Relaxed point defects in Ti3NbN4 (Pm-3m)

Each is one defect in a periodic cell, named by the atoms that it adds and removes. Nearby atoms may have rearranged, and its site needn't be the most stable one. Unless it was free, the lattice is the bulk crystal's, which may come from another functional.

Pd in place of one Nb atom (N36Nb8PdTi27), relaxed in r2SCAN:
72
Lattice="0 -4.2852 -8.5703 -8.5703 0 4.2852 -4.2852 8.5703 0" pbc="T T T"
Ti -4.3 2.21 -6.457
Ti -6.393 4.284 -6.486
Ti -4.29 -2.146 -6.41
N -2.149 -2.136 -6.422
N -4.293 0.012 -6.424
Ti -2.156 0.02 -6.439
N -6.433 2.142 -6.423
N -4.317 4.295 -6.326
Pd -12.481 4.231 -4.397
Ti -6.496 -2.165 -4.281
N -4.291 -2.138 -4.279
Ti -2.13 -2.12 -4.281
N -8.619 -2.035 -4.276
N -10.713 0.017 -4.288
N -6.42 -0.014 -4.281
Nb -4.268 -0.008 -4.303
N -2.152 0.011 -4.279
Nb -8.566 0.088 -4.296
Ti -6.438 2.129 -4.283
N -4.28 2.143 -4.289
Ti -10.745 2.171 -4.269
N -8.58 2.209 -4.291
N -10.494 4.317 -4.254
Nb -8.427 4.301 -4.293
N -6.356 4.296 -4.28
Nb -4.295 4.293 -4.192
Ti -8.578 -2.183 -2.172
N -8.577 0.002 -2.206
N -4.281 0.001 -2.151
Ti -10.765 4.286 -2.187
N -6.434 -2.145 -2.146
Ti -6.422 -0.001 -2.12
Ti -2.123 0 -2.062
Ti -8.564 2.148 -2.146
N -6.425 2.144 -2.138
N -2.15 2.145 -2.141
N -10.72 2.155 -2.145
Ti -4.279 2.159 -2.143
N -8.569 4.288 -2.132
Ti -6.412 4.288 -2.133
N -4.269 4.297 -2.069
Ti -8.572 6.418 -2.148
N -6.432 6.431 -2.136
Ti -4.3 6.462 -2.108
Nb -8.607 -0.009 -0.099
N -6.494 -0.01 0.016
Nb -4.353 -0.004 -0.004
N -2.2 0.001 0.012
Ti -10.7 2.149 -0.014
N -8.567 2.145 0.005
Ti -6.428 2.131 0.007
N -4.285 2.082 0.01
Ti -2.116 2.105 0.007
Nb -4.281 4.187 0.026
N -10.722 4.283 -0.012
Nb -8.586 4.304 0.032
N -6.432 4.286 0.004
N -4.336 6.307 0.023
N -12.849 6.431 0.006
Ti -10.706 6.42 -0.001
N -8.563 6.434 -0.004
Ti -6.389 6.472 0.007
N -8.634 0.01 2.013
Ti -6.453 0.007 2.141
N -4.29 -0.001 2.144
Ti -10.705 4.299 2.144
Ti -6.431 4.275 2.138
N -10.718 6.437 2.149
Ti -8.575 6.424 2.141
Ti -8.591 2.095 2.182
N -6.44 2.138 2.151
N -8.567 4.274 2.153

Pd in place of one N atom (N35Nb9PdTi27), relaxed in r2SCAN:
72
Lattice="0 -4.2852 -8.5703 -8.5703 0 4.2852 -4.2852 8.5703 0" pbc="T T T"
N -2.141 -0.009 -8.563
Ti -4.254 -2.145 -6.431
N -2.22 -2.148 -6.434
N -4.295 -0.007 -6.426
Ti -2.146 0.031 -6.425
N -6.424 2.138 -6.432
Ti -4.306 2.128 -6.418
Ti -6.441 4.26 -6.441
N -4.295 4.269 -6.421
Ti -6.431 -2.148 -4.532
N -8.586 -2.149 -4.295
N -4.282 -2.137 -4.295
Ti -2.143 -2.143 -4.285
Nb -8.567 -0.015 -4.28
N -6.434 0.01 -4.301
Nb -4.3 -0.005 -4.282
N -2.142 -0.007 -4.277
Ti -10.71 2.139 -4.316
N -8.563 2.144 -4.279
N -4.285 2.143 -4.285
Ti -2.155 2.129 -4.26
Ti -6.415 2.156 -4.311
Nb -12.85 4.288 -4.27
N -10.718 4.276 -4.288
Nb -8.586 4.301 -4.269
N -6.429 4.292 -4.293
Nb -4.27 4.29 -4.288
N -4.288 6.423 -4.276
Ti -4.264 2.157 -2.152
Ti -8.817 -2.146 -2.138
Pd -6.428 -2.143 -2.143
N -8.58 0.003 -2.148
N -4.275 0.016 -2.149
Ti -2.129 0.025 -2.13
Ti -6.433 0.246 -2.146
N -10.719 2.065 -2.137
Ti -8.57 2.143 -2.143
N -2.147 2.147 -2.138
N -6.421 2.22 -2.148
Ti -10.708 4.039 -2.14
N -8.561 4.282 -2.137
Ti -6.424 4.254 -2.145
N -4.276 4.292 -2.144
Ti -8.324 6.431 -2.148
N -6.35 6.433 -2.136
Ti -4.316 6.43 -2.139
Nb -8.554 -0.016 -0.016
N -6.423 0.009 0.003
Nb -4.29 -0.003 -0.015
N -2.143 0 0
N -8.578 2.142 -0.007
Ti -6.43 2.146 0.031
N -4.292 2.141 -0.009
Ti -2.157 2.133 -0.021
N -10.706 4.275 0.016
Nb -8.573 4.3 -0.005
N -6.429 4.295 -0.007
Nb -4.285 4.285 0
N -8.554 6.434 0.01
Ti -6.413 6.437 0.021
N -4.278 6.429 0.009
Ti -10.71 6.433 0.246
N -8.564 0.008 2.142
Ti -6.428 0 2.143
N -6.433 2.149 2.065
Ti -8.596 2.155 2.129
N -8.57 4.285 2.143
Ti -6.437 4.306 2.128
N -8.577 8.563 2.144
Ti -10.703 4.264 2.157
N -10.708 6.421 2.22
Ti -8.545 6.415 2.156

Ca in place of one Ti atom (CaN36Nb9Ti26), relaxed in r2SCAN:
72
Lattice="0 -4.2852 -8.5703 -8.5703 0 4.2852 -4.2852 8.5703 0" pbc="T T T"
Ti -4.32 -2.147 -6.425
N -2.266 -2.147 -6.431
Ti -6.428 0.005 -6.426
N -4.296 -0.026 -6.428
Ti -2.166 0.023 -6.431
N -6.429 2.135 -6.426
Ti -4.283 2.118 -6.416
N -4.286 4.174 -6.425
Ti -6.45 4.261 -6.431
N -8.574 -2.142 -4.399
Ti -6.402 -2.14 -4.303
N -4.285 -2.143 -4.285
Ti -2.168 -2.145 -4.267
Nb -8.571 0.02 -4.304
N -6.431 0.004 -4.285
Nb -4.29 -0.006 -4.29
N -2.143 0.001 -4.284
Ti -10.717 2.14 -4.289
Ti -6.428 2.143 -4.285
N -4.284 2.129 -4.287
N -8.572 2.156 -4.284
N -10.712 4.284 -4.286
Nb -8.566 4.292 -4.28
N -6.424 4.282 -4.285
Nb -4.285 4.265 -4.266
N -4.282 6.427 -4.171
Ti -4.284 2.148 -2.155
Ti -8.573 2.168 -2.154
Ca -8.57 -2.143 -2.143
N -6.304 -2.138 -2.14
Ti -6.406 0.024 -2.14
N -4.275 0.004 -2.144
Ti -2.14 0.004 -2.138
N -8.569 0.111 -2.145
N -10.713 2.143 -2.143
N -6.427 2.15 -2.145
N -2.144 2.144 -2.149
Ti -10.689 4.262 -2.14
N -8.559 4.311 -2.142
Ti -6.427 4.28 -2.144
N -4.284 4.292 -2.13
Ti -8.535 6.432 -2.145
N -6.401 6.429 -2.134
Ti -4.285 6.435 -2.113
Nb -8.567 0.022 0.017
N -6.425 0.001 -0.001
Nb -4.285 0 0
N -2.145 -0.001 0.001
Ti -10.709 2.145 0.004
Ti -6.429 2.139 0.001
N -4.297 2.14 -0.004
Ti -2.17 2.142 -0.018
N -8.57 2.156 -0.032
N -10.716 4.286 0.004
Nb -8.579 4.287 -0.003
N -6.428 4.285 0
Nb -4.276 4.283 0.003
Ti -10.685 6.428 0.018
N -8.559 6.43 0.004
Ti -6.427 6.432 -0.001
N -4.285 6.415 0.032
Nb -4.289 8.549 -0.017
N -8.57 0 2.143
Ti -6.43 -0.004 2.138
Ti -8.57 2.136 2.113
N -6.454 2.141 2.134
Ti -10.713 4.285 2.143
N -8.571 4.278 2.13
N -10.712 6.426 2.149
N -8.58 8.567 2.144
Ti -8.572 6.422 2.155
N -10.71 4.284 4.282

Ca in place of one Nb atom (CaN36Nb8Ti27), relaxed in r2SCAN:
72
Lattice="0 -4.2852 -8.5703 -8.5703 0 4.2852 -4.2852 8.5703 0" pbc="T T T"
N -4.282 -4.283 -6.426
Ti -4.286 -2.136 -6.432
N -2.142 -2.138 -6.424
Ti -6.424 0.002 -6.425
N -4.281 0.001 -6.425
Ti -2.133 0.008 -6.422
N -6.424 2.14 -6.425
Ti -4.286 2.144 -6.416
Ti -6.435 4.283 -6.422
N -4.278 4.286 -6.342
Ca -8.567 -4.283 -4.284
N -8.566 -2.057 -4.288
Ti -6.423 -2.131 -4.28
N -4.28 -2.138 -4.284
Ti -2.143 -2.147 -4.279
N -10.709 0.002 -4.284
Nb -8.569 0.044 -4.3
N -6.425 0.01 -4.284
Nb -4.275 -0.006 -4.293
N -2.143 0.002 -4.285
Ti -10.703 2.136 -4.281
Ti -6.432 2.146 -4.283
N -4.281 2.145 -4.276
N -8.564 2.19 -4.285
N -10.626 4.291 -4.283
Nb -8.525 4.304 -4.287
N -6.379 4.288 -4.281
Nb -4.264 4.29 -4.241
N -8.568 0.005 -2.186
Ti -4.286 6.424 -2.151
Ti -8.564 -2.133 -2.132
N -6.42 -2.14 -2.141
Ti -4.281 -2.141 -2.141
Ti -6.426 0.003 -2.134
N -4.289 0.002 -2.141
Ti -2.149 0.005 -2.141
N -10.708 2.144 -2.137
Ti -8.566 2.137 -2.143
N -6.424 2.145 -2.141
N -2.141 2.145 -2.146
Ti -4.282 2.152 -2.14
Ti -10.699 4.283 -2.14
N -8.559 4.287 -2.142
Ti -6.423 4.287 -2.148
N -4.281 4.284 -2.096
N -6.429 6.428 -2.142
N -8.566 -2.141 0.001
Nb -8.584 -0.002 -0.041
N -6.469 0 -0.003
Nb -4.324 -0.014 0.006
N -2.223 -0.002 0
Ti -10.708 2.145 0.001
N -8.567 2.144 -0.006
Ti -6.417 2.143 0.001
N -4.285 2.099 0.002
Ti -2.147 2.154 -0.002
Nb -4.278 4.244 0.017
N -10.707 4.287 0.003
Nb -8.576 4.295 0.008
N -6.424 4.28 0.003
N -4.282 6.345 0.005
Ti -10.705 6.435 -0.003
N -8.568 6.428 0.001
Ti -6.424 6.42 -0.003
N -8.57 0.003 2.06
Ti -6.414 0.005 2.136
Ti -8.564 2.145 2.135
N -6.424 2.149 2.142
Ti -10.716 4.283 2.139
N -8.567 4.288 2.14
N -10.707 6.427 2.141
Ti -8.561 6.424 2.149

Ca in place of one N atom (CaN35Nb9Ti27), relaxed in r2SCAN:
72
Lattice="0 -4.2852 -8.5703 -8.5703 0 4.2852 -4.2852 8.5703 0" pbc="T T T"
N -2.155 -0.017 -8.555
N -2.178 -2.149 -6.45
Ti -6.435 4.276 -6.459
Ti -4.282 -2.157 -6.428
Ti -6.438 -0.017 -6.415
N -4.291 -0.007 -6.431
Ti -2.128 -0.001 -6.424
N -6.434 2.131 -6.447
Ti -4.303 2.141 -6.422
N -4.304 4.27 -6.422
Ti -6.468 -2.175 -4.447
Ti -6.424 2.166 -4.351
N -8.594 -2.153 -4.31
N -4.267 -2.145 -4.329
Ti -2.081 -2.142 -4.344
Nb -8.574 -0.001 -4.3
N -6.437 0.002 -4.328
Nb -4.297 -0.006 -4.274
N -2.143 -0.002 -4.291
N -8.568 2.148 -4.278
N -4.29 2.134 -4.289
Ti -2.157 2.145 -4.288
Ti -10.699 2.151 -4.283
N -10.73 4.281 -4.285
Nb -8.598 4.286 -4.299
N -6.43 4.292 -4.315
Nb -4.276 4.272 -4.273
N -4.28 6.409 -4.297
Ti -6.582 0.401 -2.309
Ti -8.156 6.321 -2.303
Ti -8.72 -2.182 -2.197
N -8.601 0.017 -2.16
Ti -2.128 0.021 -2.154
N -6.435 2.288 -2.157
Ti -10.754 4.129 -2.163
N -8.58 4.299 -2.16
N -4.342 -0.062 -2.141
N -10.735 2.105 -2.138
Ti -4.26 2.128 -2.149
N -2.155 2.125 -2.144
Ti -8.62 2.197 -2.127
Ti -6.404 4.257 -2.141
N -4.275 4.275 -2.14
N -6.271 6.433 -2.15
Ti -4.306 6.448 -2.11
Ca -5.963 -1.689 -1.657
N -6.421 -0.049 -0.054
Nb -8.557 -0.019 -0.014
Nb -4.249 0.04 0.023
N -2.129 -0.013 -0.019
N -8.583 2.138 -0.005
Ti -6.443 2.145 0.025
N -4.297 2.147 -0.009
Ti -2.153 2.118 -0.007
N -10.705 4.253 0.012
Nb -8.559 4.302 -0.019
N -6.433 4.294 0.007
Nb -4.308 4.261 -0.015
N -8.621 6.436 -0.047
Ti -6.429 6.434 0.038
N -4.282 6.41 0.021
Nb -4.289 8.557 0.005
Ti -10.841 6.28 0.419
N -8.556 0.011 2.138
N -6.435 2.136 2.099
Ti -8.592 2.151 2.131
N -8.575 4.275 2.126
N -8.573 8.549 2.144
Ti -6.422 0.017 2.152
Ti -10.714 4.218 2.175
Ti -8.557 6.399 2.154
N -10.706 6.413 2.308
